Relaxed structures from a DFT study of Al(dmap)(CH3) adsorbed on Al-terminated θ-CuAl2(001)

They can include metastable forms and reference structures, such as a clean host or a free molecule. Learned potentials proposed many of the starting structures, and made any amorphous part.

A slab (Al65C6Cu24H15NO), relaxed in rev-vdW-DF2 with the first 48 atoms held:
112
Lattice="12.0884 0 0 0 12.0884 0 0 0 25" pbc="T T F"
Al 3.979 0.957 6
Al 10.023 0.957 6
Al 0.957 2.065 6
Al 7.001 2.065 6
Al 5.088 3.979 6
Al 11.132 3.979 6
Al 2.065 5.088 6
Al 8.11 5.088 6
Al 3.979 7.001 6
Al 10.023 7.001 6
Al 0.957 8.11 6
Al 7.001 8.11 6
Al 5.088 10.023 6
Al 11.132 10.023 6
Al 2.065 11.132 6
Al 8.11 11.132 6
Cu 0 0 7.218
Cu 6.044 0 7.218
Cu 3.022 3.022 7.218
Cu 9.066 3.022 7.218
Cu 0 6.044 7.218
Cu 6.044 6.044 7.218
Cu 3.022 9.066 7.218
Cu 9.066 9.066 7.218
Al 2.065 0.957 8.435
Al 8.11 0.957 8.435
Al 5.088 2.065 8.435
Al 11.132 2.065 8.435
Al 0.957 3.979 8.435
Al 7.001 3.979 8.435
Al 3.979 5.088 8.435
Al 10.023 5.088 8.435
Al 2.065 7.001 8.435
Al 8.11 7.001 8.435
Al 5.088 8.11 8.435
Al 11.132 8.11 8.435
Al 0.957 10.023 8.435
Al 7.001 10.023 8.435
Al 3.979 11.132 8.435
Al 10.023 11.132 8.435
Cu 0 0 9.653
Cu 6.044 0 9.653
Cu 3.022 3.022 9.653
Cu 9.066 3.022 9.653
Cu 0 6.044 9.653
Cu 6.044 6.044 9.653
Cu 3.022 9.066 9.653
Cu 9.066 9.066 9.653
Al 3.969 0.948 10.824
Al 9.989 0.958 10.805
Al 0.953 2.071 10.811
Al 5.136 3.955 10.77
Al 11.146 3.963 10.807
Al 2.09 5.093 10.815
Al 8.108 5.081 10.824
Al 3.979 6.989 10.826
Al 10.011 6.991 10.803
Al 0.942 8.126 10.82
Al 6.986 8.143 10.803
Al 5.095 10.031 10.82
Al 11.129 10.026 10.844
Al 2.07 11.14 10.812
Al 8.108 11.16 10.797
Al 7.044 2.049 10.881
Cu 6.031 0.025 12.112
Cu 3.04 3.005 12.122
Cu 0.024 6.045 12.117
Cu 6.064 6.06 12.131
Cu 3.023 9.058 12.125
Cu 9.07 9.108 12.124
Cu 12.061 12.08 12.129
Cu 9.04 3.029 12.157
Al 5.238 2.237 13.004
Al 8.175 7.014 13.046
Al 9.847 11.31 13.044
Al 2.08 0.913 13.104
Al 11.176 2.112 13.055
Al 0.956 3.954 13.109
Al 4.004 5.073 13.107
Al 10.026 5.138 13.062
Al 2.139 6.934 13.089
Al 11.158 8.133 13.107
Al 5.15 8.189 13.084
Al 0.929 9.988 13.111
Al 6.998 10.073 13.135
Al 3.946 11.154 13.115
Al 7.126 4.191 13.368
Al 7.918 1.081 13.458
O 7.133 4.09 15.26
Al 6.904 2.237 15.557
H 9.791 3.251 15.584
H 6.836 6.752 15.746
H 8.764 5.213 15.862
H 9.995 1.578 16.143
H 4.411 1.78 16.091
C 7.79 4.884 16.273
C 9.745 2.597 16.466
C 6.956 6.101 16.626
C 5.334 1.795 16.694
N 8.38 2.603 17.04
H 5.956 5.797 16.968
H 5.427 0.792 17.143
H 10.481 2.941 17.215
H 7.445 6.689 17.419
H 5.163 2.514 17.515
C 8.001 3.969 17.483
H 8.535 0.641 17.793
H 7.059 3.88 18.045
C 8.32 1.651 18.168
H 8.771 4.387 18.159
H 7.317 1.663 18.61
H 9.066 1.914 18.938

A slab (Al65C6Cu24H15NO), relaxed in rev-vdW-DF2 with the first 48 atoms held:
112
Lattice="12.0884 0 0 0 12.0884 0 0 0 25" pbc="T T F"
Al 3.979 0.957 6
Al 10.023 0.957 6
Al 0.957 2.065 6
Al 7.001 2.065 6
Al 5.088 3.979 6
Al 11.132 3.979 6
Al 2.065 5.088 6
Al 8.11 5.088 6
Al 3.979 7.001 6
Al 10.023 7.001 6
Al 0.957 8.11 6
Al 7.001 8.11 6
Al 5.088 10.023 6
Al 11.132 10.023 6
Al 2.065 11.132 6
Al 8.11 11.132 6
Cu 0 0 7.218
Cu 6.044 0 7.218
Cu 3.022 3.022 7.218
Cu 9.066 3.022 7.218
Cu 0 6.044 7.218
Cu 6.044 6.044 7.218
Cu 3.022 9.066 7.218
Cu 9.066 9.066 7.218
Al 2.065 0.957 8.435
Al 8.11 0.957 8.435
Al 5.088 2.065 8.435
Al 11.132 2.065 8.435
Al 0.957 3.979 8.435
Al 7.001 3.979 8.435
Al 3.979 5.088 8.435
Al 10.023 5.088 8.435
Al 2.065 7.001 8.435
Al 8.11 7.001 8.435
Al 5.088 8.11 8.435
Al 11.132 8.11 8.435
Al 0.957 10.023 8.435
Al 7.001 10.023 8.435
Al 3.979 11.132 8.435
Al 10.023 11.132 8.435
Cu 0 0 9.653
Cu 6.044 0 9.653
Cu 3.022 3.022 9.653
Cu 9.066 3.022 9.653
Cu 0 6.044 9.653
Cu 6.044 6.044 9.653
Cu 3.022 9.066 9.653
Cu 9.066 9.066 9.653
Al 3.979 0.952 10.825
Al 10.004 0.958 10.826
Al 0.953 2.08 10.819
Al 6.997 2.063 10.793
Al 5.137 3.965 10.82
Al 11.145 3.973 10.808
Al 2.112 5.145 10.769
Al 10.012 6.974 10.772
Al 0.942 8.127 10.805
Al 6.965 8.115 10.801
Al 5.077 10.01 10.782
Al 11.129 10.021 10.825
Al 8.105 11.146 10.836
Al 2.073 11.154 10.831
Al 8.101 5.069 10.86
Al 4.04 7.056 10.895
Cu 12.084 0.014 12.136
Cu 3.047 3.028 12.118
Cu 9.061 3.046 12.146
Cu 0.033 6.059 12.095
Cu 2.993 9.092 12.132
Cu 9.026 9.112 12.126
Cu 6.043 12.051 12.109
Cu 6.104 6.053 12.207
Al 3.898 5.168 12.997
Al 8.31 6.948 12.996
Al 6.766 9.836 13.01
Al 2.117 0.93 13.107
Al 8.062 0.997 13.144
Al 5.182 2.087 13.063
Al 11.189 2.131 13.095
Al 0.972 3.989 13.089
Al 10.12 5.071 13.14
Al 2.04 7.027 13.124
Al 11.096 8.1 13.114
Al 0.859 9.975 13.096
Al 3.967 11.148 13.127
Al 9.942 11.232 13.099
Al 7.033 3.96 13.294
Al 4.775 7.979 13.49
O 6.914 4.642 15.048
Al 6.208 6.405 15.056
H 8.054 8.287 15.42
H 4.275 3.993 15.649
H 8.657 2.717 15.865
H 3.211 5.385 15.97
C 7.592 7.494 16.031
H 6.208 2.985 16.054
C 6.861 3.858 16.257
C 3.996 4.747 16.399
H 8.416 6.866 16.412
C 8.245 3.37 16.649
H 8.929 4.221 16.786
N 5.163 5.587 16.754
H 7.134 8.025 16.885
H 4.014 7.295 17.198
H 3.609 4.235 17.299
C 6.24 4.747 17.339
H 8.199 2.793 17.585
H 7.004 5.427 17.744
C 4.721 6.626 17.708
H 5.583 7.21 18.049
H 5.846 4.13 18.169
H 4.225 6.165 18.579

A slab (Al65C6Cu24H15NO), relaxed in rev-vdW-DF2 with the first 48 atoms held:
112
Lattice="12.0884 0 0 0 12.0884 0 0 0 25" pbc="T T F"
Al 3.979 0.957 6
Al 10.023 0.957 6
Al 0.957 2.065 6
Al 7.001 2.065 6
Al 5.088 3.979 6
Al 11.132 3.979 6
Al 2.065 5.088 6
Al 8.11 5.088 6
Al 3.979 7.001 6
Al 10.023 7.001 6
Al 0.957 8.11 6
Al 7.001 8.11 6
Al 5.088 10.023 6
Al 11.132 10.023 6
Al 2.065 11.132 6
Al 8.11 11.132 6
Cu 0 0 7.218
Cu 6.044 0 7.218
Cu 3.022 3.022 7.218
Cu 9.066 3.022 7.218
Cu 0 6.044 7.218
Cu 6.044 6.044 7.218
Cu 3.022 9.066 7.218
Cu 9.066 9.066 7.218
Al 2.065 0.957 8.435
Al 8.11 0.957 8.435
Al 5.088 2.065 8.435
Al 11.132 2.065 8.435
Al 0.957 3.979 8.435
Al 7.001 3.979 8.435
Al 3.979 5.088 8.435
Al 10.023 5.088 8.435
Al 2.065 7.001 8.435
Al 8.11 7.001 8.435
Al 5.088 8.11 8.435
Al 11.132 8.11 8.435
Al 0.957 10.023 8.435
Al 7.001 10.023 8.435
Al 3.979 11.132 8.435
Al 10.023 11.132 8.435
Cu 0 0 9.653
Cu 6.044 0 9.653
Cu 3.022 3.022 9.653
Cu 9.066 3.022 9.653
Cu 0 6.044 9.653
Cu 6.044 6.044 9.653
Cu 3.022 9.066 9.653
Cu 9.066 9.066 9.653
Al 3.973 0.961 10.816
Al 10.026 0.952 10.839
Al 0.948 2.094 10.797
Al 6.992 2.08 10.815
Al 5.094 3.975 10.822
Al 11.152 3.977 10.797
Al 8.122 5.088 10.813
Al 3.933 6.992 10.802
Al 10.016 6.974 10.812
Al 0.979 8.099 10.835
Al 6.992 8.117 10.827
Al 5.103 10.015 10.821
Al 11.164 10.009 10.801
Al 8.13 11.143 10.813
Al 2.081 11.158 10.801
Al 2.037 5.097 10.863
Cu 0 0.027 12.124
Cu 6.05 0.007 12.119
Cu 9.073 3.005 12.117
Cu 3.01 3.059 12.139
Cu 6.044 6.051 12.128
Cu 3.036 9.094 12.11
Cu 9.068 9.05 12.123
Cu 0.029 6.04 12.15
Al 11.267 2.219 13.038
Al 3.86 5.264 12.98
Al 11.184 8.19 13.037
Al 8.153 0.905 13.099
Al 2.099 0.957 13.088
Al 5.118 2.102 13.109
Al 6.985 3.951 13.111
Al 10.037 5.057 13.118
Al 8.172 6.925 13.095
Al 5.12 8.164 13.097
Al 6.986 10.006 13.11
Al 0.969 10.079 13.125
Al 10.013 11.138 13.113
Al 3.961 11.186 13.107
Al 1.049 4.054 13.388
Al 1.839 7.359 13.39
O 1.446 4.41 15.227
Al 2.387 6.011 15.502
H 11.395 6.16 15.633
H 0.806 1.82 15.848
H 11.655 3.939 15.957
H 4.792 5.242 16.055
H 11.841 7.803 16.136
C 0.616 3.923 16.31
C 11.717 6.771 16.488
C 4.029 5.817 16.605
C 0.999 2.504 16.688
H 4.478 6.801 16.822
H 2.069 2.452 16.943
N 0.922 6.28 17.016
H 10.943 6.734 17.276
C 0.795 4.881 17.494
H 0.406 2.162 17.55
H 3.878 5.301 17.569
H 1.528 8.181 17.692
H 1.723 4.631 18.03
C 1.375 7.173 18.103
H 12.038 4.784 18.2
H 2.322 6.807 18.514
H 0.618 7.224 18.905

A slab (Al65C6Cu24H15NO), relaxed in rev-vdW-DF2 with the first 48 atoms held:
112
Lattice="12.0884 0 0 0 12.0884 0 0 0 25" pbc="T T F"
Al 3.979 0.957 6
Al 10.023 0.957 6
Al 0.957 2.065 6
Al 7.001 2.065 6
Al 5.088 3.979 6
Al 11.132 3.979 6
Al 2.065 5.088 6
Al 8.11 5.088 6
Al 3.979 7.001 6
Al 10.023 7.001 6
Al 0.957 8.11 6
Al 7.001 8.11 6
Al 5.088 10.023 6
Al 11.132 10.023 6
Al 2.065 11.132 6
Al 8.11 11.132 6
Cu 0 0 7.218
Cu 6.044 0 7.218
Cu 3.022 3.022 7.218
Cu 9.066 3.022 7.218
Cu 0 6.044 7.218
Cu 6.044 6.044 7.218
Cu 3.022 9.066 7.218
Cu 9.066 9.066 7.218
Al 2.065 0.957 8.435
Al 8.11 0.957 8.435
Al 5.088 2.065 8.435
Al 11.132 2.065 8.435
Al 0.957 3.979 8.435
Al 7.001 3.979 8.435
Al 3.979 5.088 8.435
Al 10.023 5.088 8.435
Al 2.065 7.001 8.435
Al 8.11 7.001 8.435
Al 5.088 8.11 8.435
Al 11.132 8.11 8.435
Al 0.957 10.023 8.435
Al 7.001 10.023 8.435
Al 3.979 11.132 8.435
Al 10.023 11.132 8.435
Cu 0 0 9.653
Cu 6.044 0 9.653
Cu 3.022 3.022 9.653
Cu 9.066 3.022 9.653
Cu 0 6.044 9.653
Cu 6.044 6.044 9.653
Cu 3.022 9.066 9.653
Cu 9.066 9.066 9.653
Al 3.953 0.93 10.819
Al 10.012 0.917 10.774
Al 0.944 2.071 10.804
Al 6.978 2.076 10.82
Al 5.094 3.97 10.802
Al 11.145 3.977 10.817
Al 2.08 5.106 10.815
Al 8.126 5.108 10.803
Al 3.981 7.004 10.823
Al 0.977 8.127 10.785
Al 7.001 8.134 10.798
Al 11.173 10.007 10.754
Al 2.053 11.118 10.819
Al 10.034 6.99 10.851
Al 5.114 10.041 10.891
Al 8.088 11.089 10.868
Cu 3.006 3.038 12.111
Cu 9.065 3.041 12.107
Cu 6.048 6.03 12.092
Cu 0.002 6.07 12.141
Cu 9.156 9.019 12.102
Cu 0.004 12.057 12.123
Cu 6.046 0.007 12.201
Cu 3.044 9.082 12.173
Al 8.286 0.915 13.024
Al 5.225 8.146 13.045
Al 11.412 8.343 13.002
Al 2.067 0.962 13.05
Al 5.091 2.149 13.11
Al 11.137 2.073 13.084
Al 0.898 3.945 13.091
Al 6.979 3.97 13.098
Al 3.987 5.089 13.121
Al 9.967 5.142 13.1
Al 2.131 6.947 13.082
Al 8.098 6.989 13.13
Al 10.054 11.084 13.082
Al 3.898 11.177 13.159
Al 7.274 9.887 13.356
Al 1.181 10.239 13.461
Al 6.229 11.802 14.734
O 4.505 11.078 14.93
H 3.641 9.292 15.445
H 0.269 0.134 15.696
N 1.286 10.359 15.706
H 11.297 10.782 15.727
H 0.13 8.595 15.871
C 3.843 10.27 15.925
H 1.884 8.329 15.967
H 2.57 12.004 16.013
H 7.384 1.608 16.093
C 0.143 11.213 16.114
C 6.673 0.803 16.332
C 1.07 9.002 16.265
C 2.518 10.946 16.316
H 5.768 1.273 16.751
H 5.712 9.625 16.798
H 7.131 0.175 17.114
C 4.751 10.051 17.123
H 0.085 11.271 17.216
H 1.02 9.055 17.368
H 2.387 10.911 17.414
H 4.941 10.993 17.658
H 4.281 9.343 17.822

A slab (Al65C6Cu24H15NO), relaxed in rev-vdW-DF2 with the first 48 atoms held:
112
Lattice="12.0884 0 0 0 12.0884 0 0 0 25" pbc="T T F"
Al 3.979 0.957 6
Al 10.023 0.957 6
Al 0.957 2.065 6
Al 7.001 2.065 6
Al 5.088 3.979 6
Al 11.132 3.979 6
Al 2.065 5.088 6
Al 8.11 5.088 6
Al 3.979 7.001 6
Al 10.023 7.001 6
Al 0.957 8.11 6
Al 7.001 8.11 6
Al 5.088 10.023 6
Al 11.132 10.023 6
Al 2.065 11.132 6
Al 8.11 11.132 6
Cu 0 0 7.218
Cu 6.044 0 7.218
Cu 3.022 3.022 7.218
Cu 9.066 3.022 7.218
Cu 0 6.044 7.218
Cu 6.044 6.044 7.218
Cu 3.022 9.066 7.218
Cu 9.066 9.066 7.218
Al 2.065 0.957 8.435
Al 8.11 0.957 8.435
Al 5.088 2.065 8.435
Al 11.132 2.065 8.435
Al 0.957 3.979 8.435
Al 7.001 3.979 8.435
Al 3.979 5.088 8.435
Al 10.023 5.088 8.435
Al 2.065 7.001 8.435
Al 8.11 7.001 8.435
Al 5.088 8.11 8.435
Al 11.132 8.11 8.435
Al 0.957 10.023 8.435
Al 7.001 10.023 8.435
Al 3.979 11.132 8.435
Al 10.023 11.132 8.435
Cu 0 0 9.653
Cu 6.044 0 9.653
Cu 3.022 3.022 9.653
Cu 9.066 3.022 9.653
Cu 0 6.044 9.653
Cu 6.044 6.044 9.653
Cu 3.022 9.066 9.653
Cu 9.066 9.066 9.653
Al 3.967 0.934 10.802
Al 9.992 0.934 10.779
Al 0.929 2.073 10.813
Al 6.989 2.077 10.811
Al 5.098 3.974 10.817
Al 11.135 3.963 10.797
Al 2.082 5.103 10.819
Al 8.134 5.103 10.783
Al 3.979 7.009 10.826
Al 10.047 7.006 10.836
Al 0.946 8.141 10.758
Al 7.022 8.147 10.849
Al 5.115 10.015 10.795
Al 2.061 11.114 10.826
Al 11.137 10.036 10.857
Al 8.104 11.103 10.887
Cu 6.051 0.035 12.108
Cu 3.007 3.045 12.125
Cu 9.041 3.026 12.082
Cu 0.008 6.027 12.115
Cu 6.047 6.073 12.122
Cu 3.015 9.079 12.131
Cu 9.134 9.066 12.216
Cu 0.048 12.069 12.155
Al 2.181 0.913 13.013
Al 8.218 6.82 13.035
Al 5.186 8.226 13.046
Al 11.439 8.243 13.032
Al 8.138 0.957 13.09
Al 11.041 2.021 13.141
Al 5.108 2.128 13.1
Al 0.85 3.878 13.069
Al 6.977 3.976 13.097
Al 10.081 5 13.148
Al 3.958 5.133 13.115
Al 2.092 6.974 13.065
Al 4.027 11.127 13.084
Al 10.079 11.285 13.193
Al 1.164 10.193 13.449
Al 6.966 10.215 13.371
Al 8.971 9.164 14.716
O 10.164 10.596 14.939
H 3.188 9.316 15.649
H 11.459 12.033 15.575
H 1.76 8.245 15.735
N 1.319 10.32 15.703
H 2.938 11.679 15.834
H 1.339 0.355 15.925
C 10.993 11.121 15.994
H 11.735 9.098 16.085
C 2.194 9.188 16.099
C 1.923 11.566 16.235
H 8.124 7.292 16.279
C 8.931 8.037 16.346
C 12.082 10.106 16.362
H 9.873 7.482 16.487
H 9.327 0.097 16.855
H 8.747 8.643 17.249
H 2.288 9.146 17.199
C 10.136 11.519 17.186
H 1.962 11.521 17.339
H 0.165 10.117 17.456
H 9.692 10.638 17.671
H 10.746 12.053 17.93
